Relaxed structures from a DFT study of these cases:
- atomic H on the stepped Mo(321) surface; 1.8 H atoms/nm²
- subsurface interstitial H under the stepped Mo(321) surface; 1.8 H atoms/nm²
- inward diffusion of H at the stepped Mo(321) surface; 1.8 H atoms/nm²
- outward diffusion of H at the stepped Mo(321) surface; 1.8 H atoms/nm²
- the transition state for diffusion of H into the stepped Mo(321) surface; 1.8 H atoms/nm²

They can include metastable forms, forms that only their symmetry keeps from distorting, and reference structures, such as a clean host or a free molecule. Many lattices were held, and may come from another functional. Learned potentials proposed many of the starting structures, and made any amorphous part.

A slab (1 H and 39 Mo atoms), relaxed in rev-vdW-DF2 with the first 12 atoms held:
40
Lattice="8.1806 0 0 -3.6358 6.802 0 0 0 23.6" pbc="T T F"
Mo 0.909 1.943 5.5
Mo 3.636 1.943 5.5
Mo 6.363 1.943 5.5
Mo 0 4.373 6.341
Mo 2.727 4.373 6.341
Mo 5.454 4.373 6.341
Mo 0 0 7.183
Mo 2.727 0 7.183
Mo 5.454 0 7.183
Mo -0.909 2.429 8.025
Mo 1.818 2.429 8.025
Mo 4.545 2.429 8.025
Mo -1.851 4.845 8.81
Mo 0.874 4.846 8.807
Mo 3.602 4.846 8.807
Mo 0.882 0.466 9.68
Mo 3.609 0.468 9.68
Mo 6.337 0.466 9.68
Mo -0.016 2.907 10.524
Mo 2.71 2.909 10.52
Mo 5.438 2.911 10.521
Mo -0.902 5.336 11.379
Mo 1.823 5.338 11.378
Mo 4.552 5.335 11.382
Mo 1.827 0.957 12.228
Mo 4.549 0.961 12.225
Mo 7.274 0.963 12.225
Mo 3.641 3.394 13.044
Mo 0.913 3.385 13.055
Mo 6.361 3.39 13.055
Mo -0.018 5.793 13.918
Mo 2.699 5.811 13.921
Mo -2.762 5.796 13.951
Mo 5.377 1.419 14.639
Mo -0.09 1.461 14.649
Mo 2.664 1.416 14.651
Mo -0.939 3.825 15.395
Mo 1.78 3.837 15.38
Mo 4.49 3.811 15.38
H 1.225 0.287 15.466

A slab (1 H and 39 Mo atoms), relaxed in rev-vdW-DF2 with the first 12 atoms held:
40
Lattice="8.1806 0 0 -3.6358 6.802 0 0 0 23.6" pbc="T T F"
Mo 0.909 1.943 5.5
Mo 3.636 1.943 5.5
Mo 6.363 1.943 5.5
Mo 0 4.373 6.341
Mo 2.727 4.373 6.341
Mo 5.454 4.373 6.341
Mo 0 0 7.183
Mo 2.727 0 7.183
Mo 5.454 0 7.183
Mo -0.909 2.429 8.025
Mo 1.818 2.429 8.025
Mo 4.545 2.429 8.025
Mo -1.852 4.845 8.809
Mo 0.876 4.841 8.811
Mo 3.602 4.844 8.806
Mo 0.882 0.466 9.683
Mo 3.607 0.466 9.679
Mo 6.334 0.466 9.682
Mo -0.018 2.908 10.527
Mo 2.716 2.904 10.528
Mo 5.445 2.907 10.519
Mo -0.903 5.34 11.385
Mo 1.819 5.342 11.375
Mo 4.546 5.332 11.377
Mo 1.82 0.953 12.228
Mo 4.547 0.962 12.226
Mo 7.28 0.958 12.23
Mo 3.612 3.386 13.024
Mo 0.912 3.397 13.05
Mo 6.35 3.386 13.069
Mo -2.768 5.802 13.929
Mo -0.035 5.799 13.931
Mo 2.694 5.796 13.928
Mo -0.085 1.428 14.634
Mo 2.651 1.45 14.628
Mo 5.379 1.429 14.624
Mo -0.973 3.817 15.4
Mo 1.805 3.834 15.398
Mo 4.493 3.88 15.446
H 5.871 3.934 16.753

A slab (1 H and 39 Mo atoms), relaxed in rev-vdW-DF2 with the first 12 atoms held:
40
Lattice="8.1806 0 0 -3.6358 6.802 0 0 0 23.6" pbc="T T F"
Mo 0.909 1.943 5.5
Mo 3.636 1.943 5.5
Mo 6.363 1.943 5.5
Mo 0 4.373 6.341
Mo 2.727 4.373 6.341
Mo 5.454 4.373 6.341
Mo 0 0 7.183
Mo 2.727 0 7.183
Mo 5.454 0 7.183
Mo -0.909 2.429 8.025
Mo 1.818 2.429 8.025
Mo 4.545 2.429 8.025
Mo -1.853 4.844 8.808
Mo 0.876 4.845 8.807
Mo 3.602 4.845 8.809
Mo 0.88 0.468 9.68
Mo 3.607 0.465 9.681
Mo 6.333 0.467 9.681
Mo -0.014 2.907 10.523
Mo 2.712 2.907 10.523
Mo 5.439 2.906 10.522
Mo -0.906 5.34 11.373
Mo 1.825 5.335 11.379
Mo 4.552 5.338 11.381
Mo 1.821 0.959 12.222
Mo 4.551 0.956 12.228
Mo 7.276 0.957 12.232
Mo -1.816 3.4 13.048
Mo 0.898 3.392 13.052
Mo 3.635 3.385 13.058
Mo -2.745 5.82 13.924
Mo -0.032 5.821 13.922
Mo 2.692 5.796 13.93
Mo -0.072 1.427 14.638
Mo 5.392 1.41 14.628
Mo 2.656 1.423 14.666
Mo -0.954 3.834 15.393
Mo 1.726 3.849 15.394
Mo 4.52 3.798 15.381
H 3.055 2.769 16.288

A slab (1 H and 39 Mo atoms), relaxed in rev-vdW-DF2 with the first 12 atoms held:
40
Lattice="8.1806 0 0 -3.6358 6.802 0 0 0 23.6" pbc="T T F"
Mo 0.909 1.943 5.5
Mo 3.636 1.943 5.5
Mo 6.363 1.943 5.5
Mo 0 4.373 6.341
Mo 2.727 4.373 6.341
Mo 5.454 4.373 6.341
Mo 0 0 7.183
Mo 2.727 0 7.183
Mo 5.454 0 7.183
Mo -0.909 2.429 8.025
Mo 1.818 2.429 8.025
Mo 4.545 2.429 8.025
Mo -1.848 4.842 8.803
Mo 0.875 4.847 8.803
Mo 3.602 4.844 8.806
Mo 0.884 0.473 9.681
Mo 3.607 0.471 9.682
Mo 6.333 0.471 9.67
Mo -0.011 2.915 10.525
Mo 2.715 2.906 10.527
Mo 5.444 2.898 10.526
Mo 4.61 5.312 11.34
Mo -0.899 5.338 11.383
Mo 1.789 5.32 11.37
Mo 1.824 0.961 12.239
Mo 4.54 0.967 12.247
Mo 7.292 1.02 12.245
H 3.203 6.014 12.335
Mo 0.904 3.395 13.081
Mo 3.627 3.386 13.077
Mo 6.356 3.41 13.07
Mo -2.755 5.816 13.942
Mo -0.045 5.819 13.951
Mo 2.652 5.797 14.072
Mo -0.093 1.427 14.665
Mo 2.635 1.415 14.663
Mo 5.363 1.44 14.663
Mo 1.77 3.815 15.435
Mo 4.49 3.832 15.401
Mo -0.968 3.854 15.398

A slab (1 H and 39 Mo atoms), relaxed in rev-vdW-DF2 with the first 12 atoms held:
40
Lattice="8.1806 0 0 -3.6358 6.802 0 0 0 23.6" pbc="T T F"
Mo 0.909 1.943 5.5
Mo 3.636 1.943 5.5
Mo 6.363 1.943 5.5
Mo 0 4.373 6.341
Mo 2.727 4.373 6.341
Mo 5.454 4.373 6.341
Mo 0 0 7.183
Mo 2.727 0 7.183
Mo 5.454 0 7.183
Mo -0.909 2.429 8.025
Mo 1.818 2.429 8.025
Mo 4.545 2.429 8.025
Mo -1.851 4.845 8.805
Mo 0.879 4.842 8.803
Mo 3.602 4.844 8.803
Mo 0.883 0.468 9.68
Mo 3.615 0.476 9.676
Mo 6.335 0.467 9.683
Mo -0.013 2.897 10.529
Mo 2.713 2.903 10.529
Mo 5.438 2.897 10.521
Mo -0.841 5.345 11.33
Mo 1.829 5.333 11.383
Mo 4.513 5.343 11.361
Mo 1.824 0.969 12.243
Mo 4.551 0.956 12.243
Mo 7.277 0.951 12.245
H -2.247 5.067 12.505
Mo 6.367 3.343 13.098
Mo 0.905 3.396 13.067
Mo 3.625 3.383 13.083
Mo -0.028 5.805 13.943
Mo 2.684 5.813 13.953
Mo -2.798 5.857 14.057
Mo -0.083 1.44 14.677
Mo 2.638 1.418 14.661
Mo 5.357 1.399 14.668
Mo -0.97 3.83 15.411
Mo 1.764 3.838 15.399
Mo 4.488 3.83 15.417

A slab (1 H and 39 Mo atoms), relaxed in rev-vdW-DF2 with the first 12 atoms held:
40
Lattice="8.1806 0 0 -3.6358 6.802 0 0 0 23.6" pbc="T T F"
Mo 0.909 1.943 5.5
Mo 3.636 1.943 5.5
Mo 6.363 1.943 5.5
Mo 0 4.373 6.341
Mo 2.727 4.373 6.341
Mo 5.454 4.373 6.341
Mo 0 0 7.183
Mo 2.727 0 7.183
Mo 5.454 0 7.183
Mo -0.909 2.429 8.025
Mo 1.818 2.429 8.025
Mo 4.545 2.429 8.025
Mo -1.849 4.843 8.807
Mo 0.875 4.846 8.81
Mo 3.601 4.846 8.799
Mo 0.881 0.471 9.669
Mo 3.61 0.468 9.682
Mo 6.335 0.466 9.68
Mo -0.011 2.912 10.528
Mo 2.716 2.913 10.521
Mo 5.441 2.904 10.521
Mo 4.546 5.291 11.349
Mo -0.885 5.332 11.387
Mo 1.827 5.338 11.387
Mo 1.873 1.001 12.235
Mo 4.554 0.961 12.238
Mo 7.229 1.003 12.23
H -3.172 6.626 12.504
Mo 0.913 3.398 13.071
Mo 3.641 3.392 13.074
Mo 6.357 3.405 13.071
Mo -0.021 5.818 13.948
Mo 2.69 5.801 13.949
Mo -2.731 5.757 14.059
Mo 2.652 1.419 14.662
Mo 5.378 1.416 14.659
Mo -0.084 1.456 14.654
Mo -0.936 3.814 15.415
Mo 1.781 3.842 15.403
Mo 4.516 3.795 15.433

A slab (1 H and 39 Mo atoms), relaxed in rev-vdW-DF2 with the first 12 atoms held:
40
Lattice="8.1806 0 0 -3.6358 6.802 0 0 0 23.6" pbc="T T F"
Mo 0.909 1.943 5.5
Mo 3.636 1.943 5.5
Mo 6.363 1.943 5.5
Mo 0 4.373 6.341
Mo 2.727 4.373 6.341
Mo 5.454 4.373 6.341
Mo 0 0 7.183
Mo 2.727 0 7.183
Mo 5.454 0 7.183
Mo -0.909 2.429 8.025
Mo 1.818 2.429 8.025
Mo 4.545 2.429 8.025
Mo 0.884 4.854 8.742
Mo -1.863 4.843 8.809
Mo 3.605 4.846 8.82
Mo 0.88 0.461 9.686
Mo 3.606 0.485 9.692
Mo 6.331 0.464 9.685
Mo -0.031 2.839 10.541
Mo 2.722 2.905 10.535
Mo 5.44 2.909 10.539
H 0.472 4.611 10.532
Mo 4.556 5.342 11.399
Mo -0.948 5.37 11.433
Mo 1.883 5.37 11.441
Mo 1.822 0.972 12.259
Mo 4.55 0.969 12.256
Mo 7.28 0.956 12.263
Mo 0.911 3.394 13.103
Mo 3.64 3.396 13.084
Mo 6.361 3.393 13.083
Mo -2.753 5.82 13.959
Mo -0.03 5.824 13.962
Mo 2.701 5.821 13.975
Mo -0.079 1.432 14.674
Mo 2.649 1.43 14.666
Mo 5.379 1.435 14.668
Mo -0.959 3.848 15.413
Mo 1.769 3.847 15.415
Mo 4.499 3.842 15.408

A slab (1 H and 39 Mo atoms), relaxed in rev-vdW-DF2 with the first 12 atoms held:
40
Lattice="8.1806 0 0 -3.6358 6.802 0 0 0 23.6" pbc="T T F"
Mo 0.909 1.943 5.5
Mo 3.636 1.943 5.5
Mo 6.363 1.943 5.5
Mo 0 4.373 6.341
Mo 2.727 4.373 6.341
Mo 5.454 4.373 6.341
Mo 0 0 7.183
Mo 2.727 0 7.183
Mo 5.454 0 7.183
Mo -0.909 2.429 8.025
Mo 1.818 2.429 8.025
Mo 4.545 2.429 8.025
Mo 0.876 4.847 8.805
Mo 3.603 4.839 8.807
Mo -1.849 4.851 8.813
Mo 6.316 0.414 9.651
Mo 0.892 0.46 9.69
Mo 3.606 0.468 9.693
Mo 0.034 2.947 10.532
Mo 2.712 2.912 10.536
Mo 5.39 2.952 10.527
H 6.798 1.794 10.787
Mo -0.897 5.339 11.397
Mo 1.833 5.338 11.404
Mo 4.555 5.342 11.402
Mo 7.305 0.926 12.33
Mo 1.834 0.961 12.253
Mo 4.547 0.954 12.257
Mo -1.809 3.4 13.1
Mo 0.919 3.388 13.088
Mo 3.643 3.393 13.083
Mo -2.744 5.813 13.961
Mo -0.02 5.817 13.953
Mo 2.698 5.799 13.97
Mo -0.067 1.419 14.698
Mo 2.661 1.424 14.666
Mo 5.373 1.429 14.677
Mo -0.952 3.845 15.414
Mo 1.775 3.838 15.413
Mo 4.509 3.833 15.413

A slab (1 H and 39 Mo atoms), relaxed in rev-vdW-DF2 with the first 12 atoms held:
40
Lattice="8.1806 0 0 -3.6358 6.802 0 0 0 23.6" pbc="T T F"
Mo 0.909 1.943 5.5
Mo 3.636 1.943 5.5
Mo 6.363 1.943 5.5
Mo 0 4.373 6.341
Mo 2.727 4.373 6.341
Mo 5.454 4.373 6.341
Mo 0 0 7.183
Mo 2.727 0 7.183
Mo 5.454 0 7.183
Mo -0.909 2.429 8.025
Mo 1.818 2.429 8.025
Mo 4.545 2.429 8.025
Mo 0.876 4.842 8.814
Mo 3.6 4.848 8.806
Mo -1.845 4.855 8.805
Mo 0.885 0.463 9.685
Mo 3.61 0.466 9.686
Mo 6.336 0.452 9.676
Mo 0 2.909 10.531
Mo 2.71 2.903 10.532
Mo 5.414 2.949 10.466
Mo -0.895 5.329 11.392
Mo 1.833 5.329 11.393
Mo 4.565 5.329 11.389
H 5.947 2.04 11.939
Mo 1.834 0.95 12.248
Mo 4.515 0.914 12.265
Mo 7.339 0.904 12.269
Mo -1.797 3.425 13.127
Mo 0.921 3.38 13.078
Mo 3.639 3.39 13.08
Mo -2.746 5.815 13.964
Mo -0.021 5.803 13.971
Mo 2.706 5.798 13.955
Mo -0.065 1.417 14.671
Mo 2.659 1.417 14.673
Mo 5.37 1.412 14.685
Mo -0.952 3.834 15.432
Mo 1.787 3.83 15.404
Mo 4.503 3.824 15.418

A slab (1 H and 39 Mo atoms), relaxed in rev-vdW-DF2 with the first 12 atoms held:
40
Lattice="8.1806 0 0 -3.6358 6.802 0 0 0 23.6" pbc="T T F"
Mo 0.909 1.943 5.5
Mo 3.636 1.943 5.5
Mo 6.363 1.943 5.5
Mo 0 4.373 6.341
Mo 2.727 4.373 6.341
Mo 5.454 4.373 6.341
Mo 0 0 7.183
Mo 2.727 0 7.183
Mo 5.454 0 7.183
Mo -0.909 2.429 8.025
Mo 1.818 2.429 8.025
Mo 4.545 2.429 8.025
Mo -1.842 4.812 8.754
Mo 0.878 4.846 8.82
Mo 3.59 4.844 8.811
Mo 0.861 0.534 9.669
Mo 3.616 0.473 9.687
Mo 6.33 0.467 9.693
H -2.252 5.698 10.329
Mo -0.016 2.914 10.54
Mo 2.716 2.906 10.54
Mo 5.438 2.89 10.544
Mo 1.83 5.335 11.399
Mo 4.507 5.322 11.442
Mo -0.841 5.324 11.453
Mo 1.827 0.964 12.269
Mo 4.555 0.957 12.257
Mo 7.279 0.962 12.256
Mo 0.913 3.389 13.088
Mo 3.632 3.38 13.088
Mo 6.363 3.384 13.09
Mo -2.757 5.805 13.966
Mo -0.024 5.807 13.977
Mo 2.7 5.808 13.958
Mo -0.081 1.419 14.669
Mo 2.648 1.423 14.67
Mo 5.377 1.42 14.667
Mo -0.951 3.83 15.418
Mo 1.771 3.832 15.415
Mo 4.502 3.835 15.416

A slab (1 H and 39 Mo atoms), relaxed in rev-vdW-DF2 with the first 12 atoms held:
40
Lattice="8.1806 0 0 -3.6358 6.802 0 0 0 23.6" pbc="T T F"
Mo 0.909 1.943 5.5
Mo 3.636 1.943 5.5
Mo 6.363 1.943 5.5
Mo 0 4.373 6.341
Mo 2.727 4.373 6.341
Mo 5.454 4.373 6.341
Mo 0 0 7.183
Mo 2.727 0 7.183
Mo 5.454 0 7.183
Mo -0.909 2.429 8.025
Mo 1.818 2.429 8.025
Mo 4.545 2.429 8.025
Mo -1.848 4.843 8.803
Mo 0.876 4.848 8.81
Mo 3.6 4.845 8.802
Mo 0.883 0.472 9.678
Mo 3.609 0.47 9.682
Mo 6.335 0.468 9.679
Mo -0.01 2.92 10.525
Mo 2.711 2.909 10.526
Mo 5.44 2.904 10.522
Mo 4.578 5.309 11.325
Mo -0.897 5.341 11.387
Mo 1.82 5.338 11.391
Mo 1.833 0.967 12.232
Mo 4.549 0.959 12.237
Mo 7.263 1.018 12.217
H 4.074 6.127 12.889
Mo 0.903 3.394 13.072
Mo 3.629 3.38 13.077
Mo 6.353 3.407 13.061
Mo -2.691 5.802 14.001
Mo -0.029 5.815 13.958
Mo 2.622 5.789 14.006
Mo 2.643 1.423 14.656
Mo 5.367 1.429 14.658
Mo -0.083 1.453 14.653
Mo -0.956 3.831 15.412
Mo 1.758 3.815 15.425
Mo 4.513 3.816 15.407

A slab (1 H and 39 Mo atoms), relaxed in rev-vdW-DF2 with the first 12 atoms held:
40
Lattice="8.1806 0 0 -3.6358 6.802 0 0 0 23.6" pbc="T T F"
Mo 0.909 1.943 5.5
Mo 3.636 1.943 5.5
Mo 6.363 1.943 5.5
Mo 0 4.373 6.341
Mo 2.727 4.373 6.341
Mo 5.454 4.373 6.341
Mo 0 0 7.183
Mo 2.727 0 7.183
Mo 5.454 0 7.183
Mo -0.909 2.429 8.025
Mo 1.818 2.429 8.025
Mo 4.545 2.429 8.025
Mo -1.85 4.845 8.808
Mo 0.874 4.846 8.808
Mo 3.602 4.845 8.81
Mo 0.881 0.467 9.679
Mo 3.609 0.467 9.68
Mo 6.336 0.467 9.677
Mo -0.015 2.909 10.52
Mo 2.712 2.909 10.52
Mo 5.439 2.908 10.522
Mo -0.903 5.337 11.38
Mo 1.826 5.337 11.384
Mo 4.556 5.335 11.377
Mo 1.819 0.961 12.226
Mo 4.548 0.958 12.222
Mo 7.275 0.96 12.229
Mo 0.906 3.402 13.043
Mo 3.638 3.387 13.052
Mo 6.368 3.387 13.053
Mo -2.736 5.808 13.931
Mo -0.033 5.813 13.936
Mo 2.691 5.795 13.935
Mo 2.65 1.431 14.631
Mo 5.349 1.441 14.643
Mo -0.094 1.43 14.653
H 4.178 6.366 15.299
Mo -0.941 3.819 15.392
Mo 1.76 3.818 15.377
Mo 4.503 3.813 15.385

A slab (1 H and 39 Mo atoms), relaxed in rev-vdW-DF2 with the first 12 atoms held:
40
Lattice="8.1806 0 0 -3.6358 6.802 0 0 0 23.6" pbc="T T F"
Mo 0.909 1.943 5.5
Mo 3.636 1.943 5.5
Mo 6.363 1.943 5.5
Mo 0 4.373 6.341
Mo 2.727 4.373 6.341
Mo 5.454 4.373 6.341
Mo 0 0 7.183
Mo 2.727 0 7.183
Mo 5.454 0 7.183
Mo -0.909 2.429 8.025
Mo 1.818 2.429 8.025
Mo 4.545 2.429 8.025
Mo -1.85 4.845 8.811
Mo 0.875 4.845 8.808
Mo 3.602 4.849 8.795
Mo 0.886 0.471 9.677
Mo 3.611 0.463 9.681
Mo 6.341 0.475 9.685
Mo -0.014 2.91 10.532
Mo 2.695 2.855 10.494
Mo 5.455 2.905 10.531
Mo -0.894 5.343 11.39
Mo 1.78 5.382 11.385
Mo 4.615 5.391 11.389
H 3.203 4.24 11.588
Mo 4.555 0.971 12.249
Mo 7.283 0.967 12.246
Mo 1.837 0.966 12.256
Mo -1.806 3.399 13.077
Mo 0.907 3.394 13.086
Mo 3.661 3.365 13.156
Mo -2.75 5.814 13.954
Mo -0.024 5.82 13.952
Mo 2.694 5.836 13.953
Mo -0.071 1.428 14.662
Mo 2.646 1.415 14.68
Mo 5.39 1.416 14.674
Mo -0.936 3.846 15.401
Mo 4.501 3.85 15.43
Mo 1.769 3.864 15.414
